Relaxed surfaces of NiCo3Ge4 (Pm)

Miller indices refer to the conventional cell with roughly a = 5.4 Å, b = 3.2 Å, c = 6.0 Å, beta = 90.0°. A slab's termination, or an adsorbate's site, needn't be the most stable one. Unless it was free, the lattice is the bulk crystal's, which may come from another functional.

A (011) slab (9 Co, 12 Ge and 3 Ni atoms, net moment 1.5 μB), relaxed in r2SCAN with the first 12 atoms held:
24
Lattice="5.4704 0 0 0.003 6.8348 0 0 0 21.4016" pbc="T T F"
Ge 3.749 0.383 5.882
Ge 4.448 3.779 5.875
Co 5.452 1.781 6.594
Co 2.773 5.195 6.58
Co 2.791 2.362 6.808
Ni 5.411 5.801 6.782
Ge 1.652 0.382 7.447
Ge 1.092 3.815 7.432
Ge 4.4 2.31 8.557
Ge 3.791 5.747 8.567
Co 0.021 0.329 9.303
Co 2.723 3.751 9.306
Co 2.756 0.886 9.535
Ni 5.453 4.301 9.533
Ge 1.077 2.302 10.246
Ge 1.67 5.727 10.257
Ge 4.376 0.868 11.423
Ge 3.82 4.275 11.44
Co 2.643 2.3 12.041
Co 0.077 5.719 12.032
Co 2.722 6.296 12.237
Ni 0.026 2.871 12.258
Ge 1.04 0.844 12.965
Ge 1.71 4.298 12.973

A (011) slab with H added as an adsorbate (18 Co, 24 Ge, 1 H and 6 Ni atoms, net moment 2.6 μB), relaxed in r2SCAN with the first 24 atoms held:
49
Lattice="-5.4674 6.8348 0 -5.4734 -6.8348 0 0 0 21.4016" pbc="T T F"
Ge -6.496 -3.056 5.875
Ge -7.192 0.383 5.882
Ge -1.722 0.383 5.882
Ge -6.493 3.779 5.875
Co -5.491 -5.054 6.594
Co -8.17 -1.639 6.58
Co -2.7 -1.639 6.58
Co -5.488 1.781 6.594
Ni -5.532 -1.034 6.782
Co -8.15 2.362 6.808
Co -2.679 2.362 6.808
Ni -5.529 5.801 6.782
Ge -4.381 -3.019 7.432
Ge -9.289 0.382 7.447
Ge -3.819 0.382 7.447
Ge -4.378 3.815 7.432
Ge -6.544 -4.524 8.557
Ge -7.153 -1.088 8.567
Ge -1.682 -1.088 8.567
Ge -6.541 2.31 8.557
Co -5.452 -6.506 9.303
Co -8.221 -3.083 9.306
Co -2.751 -3.083 9.306
Co -5.449 0.329 9.303
Ni -5.487 -2.522 9.534
Co -8.186 0.889 9.539
Co -2.714 0.885 9.537
Ni -5.479 4.305 9.546
Ge -4.401 -4.529 10.249
Ge -4.384 2.308 10.249
Ge -9.249 -1.105 10.273
Ge -3.811 -1.101 10.275
Ge -7.098 -2.62 11.381
Ge -1.091 0.826 11.436
Ge -6.57 0.913 11.382
Ge -7.115 4.293 11.445
Co -8.306 2.322 12.043
Co -2.812 2.285 12.042
Co -5.344 5.698 12.038
Co -5.489 -1.086 12.121
Ni -5.447 -4.015 12.278
Co -8.131 -0.591 12.313
Co -2.791 -0.541 12.255
Ni -5.443 2.876 12.262
Ge -3.804 -2.522 12.951
Ge -9.838 0.81 12.957
Ge -4.422 0.866 12.971
Ge -3.726 4.272 12.973
H -6.723 -0.877 13.174

A (011) slab with H added as an adsorbate (18 Co, 24 Ge, 1 H and 6 Ni atoms, net moment 2.7 μB), relaxed in r2SCAN with the first 24 atoms held:
49
Lattice="-5.4674 6.8348 0 -5.4734 -6.8348 0 0 0 21.4016" pbc="T T F"
Ge -3.754 -2.536 5.863
Ge -9.897 0.842 5.873
Ge -4.427 0.842 5.873
Ge -3.751 4.298 5.863
Ni -5.453 -3.962 6.561
Co -8.208 -0.54 6.587
Co -2.738 -0.54 6.587
Ni -5.45 2.873 6.561
Co -5.396 -1.118 6.807
Co -8.289 2.301 6.793
Co -2.818 2.301 6.793
Co -5.393 5.717 6.807
Ge -7.12 -2.563 7.431
Ge -6.559 0.865 7.443
Ge -1.088 0.865 7.443
Ge -7.117 4.272 7.431
Ge -4.415 -4.508 8.56
Ge -9.251 -1.086 8.557
Ge -3.781 -1.086 8.557
Ge -4.412 2.326 8.56
Ni -5.48 -2.513 9.299
Co -8.195 0.915 9.293
Co -2.725 0.915 9.293
Ni -5.477 4.322 9.299
Co -5.456 -6.479 9.519
Co -8.225 -3.069 9.535
Co -2.748 -3.069 9.535
Co -5.452 0.354 9.518
Ge -6.568 -4.503 10.273
Ge -7.132 -1.069 10.26
Ge -1.65 -1.082 10.259
Ge -6.53 2.33 10.273
Ge -3.832 0.326 11.371
Ge -9.285 0.404 11.43
Ge -4.363 3.867 11.391
Ge -4.378 -3.036 11.455
Co -8.109 2.374 12.036
Ni -5.539 -1.058 12.088
Co -2.76 2.33 12.118
Ni -5.519 5.814 12.08
Co -5.53 -5.062 12.238
Co -8.155 -1.6 12.263
Co -2.684 -1.638 12.252
Co -5.429 1.828 12.302
Ge -6.543 -3.078 12.958
Ge -7.139 0.409 12.97
Ge -1.732 0.363 12.97
Ge -6.48 3.797 12.977
H -4.029 2.048 13.146

A (011) slab with H added as an adsorbate (18 Co, 24 Ge, 1 H and 6 Ni atoms, net moment 3.1 μB), relaxed in r2SCAN with the first 24 atoms held:
49
Lattice="-5.4674 6.8348 0 -5.4734 -6.8348 0 0 0 21.4016" pbc="T T F"
Ge -6.496 -3.056 5.875
Ge -7.192 0.383 5.882
Ge -1.722 0.383 5.882
Ge -6.493 3.779 5.875
Co -5.491 -5.054 6.594
Co -8.17 -1.639 6.58
Co -2.7 -1.639 6.58
Co -5.488 1.781 6.594
Ni -5.532 -1.034 6.782
Co -8.15 2.362 6.808
Co -2.679 2.362 6.808
Ni -5.529 5.801 6.782
Ge -4.381 -3.019 7.432
Ge -9.289 0.382 7.447
Ge -3.819 0.382 7.447
Ge -4.378 3.815 7.432
Ge -6.544 -4.524 8.557
Ge -7.153 -1.088 8.567
Ge -1.682 -1.088 8.567
Ge -6.541 2.31 8.557
Co -5.452 -6.506 9.303
Co -8.221 -3.083 9.306
Co -2.751 -3.083 9.306
Co -5.449 0.329 9.303
Ni -5.49 -2.54 9.544
Co -8.187 0.89 9.547
Co -2.722 0.896 9.543
Ni -5.489 4.305 9.531
Ge -4.388 -4.529 10.267
Ge -9.274 -1.113 10.258
Ge -3.808 -1.101 10.258
Ge -4.42 2.308 10.278
Ge -6.576 0.792 11.376
Ge -1.1 0.895 11.439
Ge -7.108 4.324 11.389
Ge -7.132 -2.601 11.454
Co -5.401 -1.15 12.027
Co -5.387 5.749 12.033
Co -8.182 2.326 12.124
Co -2.888 2.28 12.067
Co -8.232 -0.585 12.25
Co -2.747 -0.539 12.234
Ni -5.403 -3.95 12.273
Ni -5.552 2.798 12.365
Ge -9.846 0.867 12.946
Ge -3.738 -2.513 12.988
Ge -4.444 0.785 12.991
Ge -3.825 4.274 12.966
H -7.004 2.557 13.199

A (011) slab with S added as an adsorbate (18 Co, 24 Ge, 6 Ni and 1 S atoms, net moment 4.2 μB), relaxed in r2SCAN with the first 24 atoms held:
49
Lattice="-5.4674 6.8348 0 -5.4734 -6.8348 0 0 0 21.4016" pbc="T T F"
Ge -3.754 -2.536 5.863
Ge -9.897 0.842 5.873
Ge -4.427 0.842 5.873
Ge -3.751 4.298 5.863
Ni -5.453 -3.962 6.561
Co -8.208 -0.54 6.587
Co -2.738 -0.54 6.587
Ni -5.45 2.873 6.561
Co -5.396 -1.118 6.807
Co -8.289 2.301 6.793
Co -2.818 2.301 6.793
Co -5.393 5.717 6.807
Ge -7.12 -2.563 7.431
Ge -6.559 0.865 7.443
Ge -1.088 0.865 7.443
Ge -7.117 4.272 7.431
Ge -4.415 -4.508 8.56
Ge -9.251 -1.086 8.557
Ge -3.781 -1.086 8.557
Ge -4.412 2.326 8.56
Ni -5.48 -2.513 9.299
Co -8.195 0.915 9.293
Co -2.725 0.915 9.293
Ni -5.477 4.322 9.299
Co -5.46 -6.482 9.501
Co -5.456 0.355 9.525
Co -8.211 -3.07 9.554
Co -2.764 -3.061 9.555
Ge -6.515 -4.513 10.307
Ge -7.109 -1.082 10.275
Ge -1.664 -1.063 10.254
Ge -6.555 2.33 10.273
Ge -9.291 0.341 11.297
Ge -4.393 -2.893 11.396
Ge -4.395 3.752 11.445
Ge -3.853 0.39 11.45
Co -8.251 2.413 11.969
Co -2.635 2.358 12.038
Ni -5.518 5.771 12.027
Ni -5.597 -0.998 12.18
Co -8.224 -1.639 12.255
Co -2.648 -1.601 12.261
Co -5.57 1.759 12.266
Co -5.375 -5.045 12.425
Ge -6.509 -3.048 12.953
Ge -1.673 0.389 12.982
Ge -6.524 3.745 13.018
Ge -7.342 0.447 13.08
S -9.173 1.776 13.89

A (011) slab with S added as an adsorbate (18 Co, 24 Ge, 6 Ni and 1 S atoms, net moment 2.4 μB), relaxed in r2SCAN with the first 24 atoms held:
49
Lattice="-5.4674 6.8348 0 -5.4734 -6.8348 0 0 0 21.4016" pbc="T T F"
Ge -6.496 -3.056 5.875
Ge -7.192 0.383 5.882
Ge -1.722 0.383 5.882
Ge -6.493 3.779 5.875
Co -5.491 -5.054 6.594
Co -8.17 -1.639 6.58
Co -2.7 -1.639 6.58
Co -5.488 1.781 6.594
Ni -5.532 -1.034 6.782
Co -8.15 2.362 6.808
Co -2.679 2.362 6.808
Ni -5.529 5.801 6.782
Ge -4.381 -3.019 7.432
Ge -9.289 0.382 7.447
Ge -3.819 0.382 7.447
Ge -4.378 3.815 7.432
Ge -6.544 -4.524 8.557
Ge -7.153 -1.088 8.567
Ge -1.682 -1.088 8.567
Ge -6.541 2.31 8.557
Co -5.452 -6.506 9.303
Co -8.221 -3.083 9.306
Co -2.751 -3.083 9.306
Co -5.449 0.329 9.303
Ni -5.492 -2.526 9.55
Co -8.197 0.902 9.512
Co -2.719 0.884 9.543
Ni -5.466 4.313 9.559
Ge -4.407 -4.53 10.248
Ge -9.222 -1.092 10.313
Ge -3.797 -1.097 10.281
Ge -4.385 2.306 10.25
Ge -6.575 0.882 11.319
Ge -7.123 -2.682 11.393
Ge -1.111 0.829 11.443
Ge -7.119 4.319 11.446
Co -5.497 -1.179 11.966
Co -8.284 2.329 12.01
Co -5.336 5.705 12.043
Co -2.867 2.25 12.093
Ni -5.476 2.845 12.248
Ni -5.405 -4.01 12.29
Co -2.831 -0.509 12.296
Co -8.086 -0.583 12.478
Ge -3.771 -2.503 13.002
Ge -9.85 0.826 12.954
Ge -3.761 4.253 12.974
Ge -4.579 0.797 13.127
S -6.398 -0.557 13.915

A (011) slab with S added as an adsorbate (18 Co, 24 Ge, 6 Ni and 1 S atoms, net moment 2.1 μB), relaxed in r2SCAN with the first 24 atoms held:
49
Lattice="-5.4674 6.8348 0 -5.4734 -6.8348 0 0 0 21.4016" pbc="T T F"
Ge -6.496 -3.056 5.875
Ge -7.192 0.383 5.882
Ge -1.722 0.383 5.882
Ge -6.493 3.779 5.875
Co -5.491 -5.054 6.594
Co -8.17 -1.639 6.58
Co -2.7 -1.639 6.58
Co -5.488 1.781 6.594
Ni -5.532 -1.034 6.782
Co -8.15 2.362 6.808
Co -2.679 2.362 6.808
Ni -5.529 5.801 6.782
Ge -4.381 -3.019 7.432
Ge -9.289 0.382 7.447
Ge -3.819 0.382 7.447
Ge -4.378 3.815 7.432
Ge -6.544 -4.524 8.557
Ge -7.153 -1.088 8.567
Ge -1.682 -1.088 8.567
Ge -6.541 2.31 8.557
Co -5.452 -6.506 9.303
Co -8.221 -3.083 9.306
Co -2.751 -3.083 9.306
Co -5.449 0.329 9.303
Ni -5.494 -2.544 9.547
Co -2.729 0.887 9.523
Ni -5.494 4.308 9.538
Co -8.187 0.885 9.576
Ge -4.394 2.32 10.237
Ge -4.4 -4.54 10.309
Ge -9.283 -1.104 10.293
Ge -3.806 -1.115 10.259
Ge -7.144 -2.512 11.442
Ge -6.54 0.869 11.353
Ge -1.13 0.89 11.366
Ge -7.125 4.27 11.451
Co -5.389 -1.103 12.031
Co -2.842 2.342 12.032
Co -5.433 5.761 12.034
Co -8.265 2.279 12.112
Co -2.749 -0.54 12.236
Ni -5.506 -3.973 12.275
Co -8.237 -0.454 12.31
Ni -5.445 2.868 12.259
Ge -4.423 0.856 12.943
Ge -3.815 -2.564 12.956
Ge -3.806 4.359 12.957
Ge -10.196 0.851 13.3
S -8.041 0.997 13.976
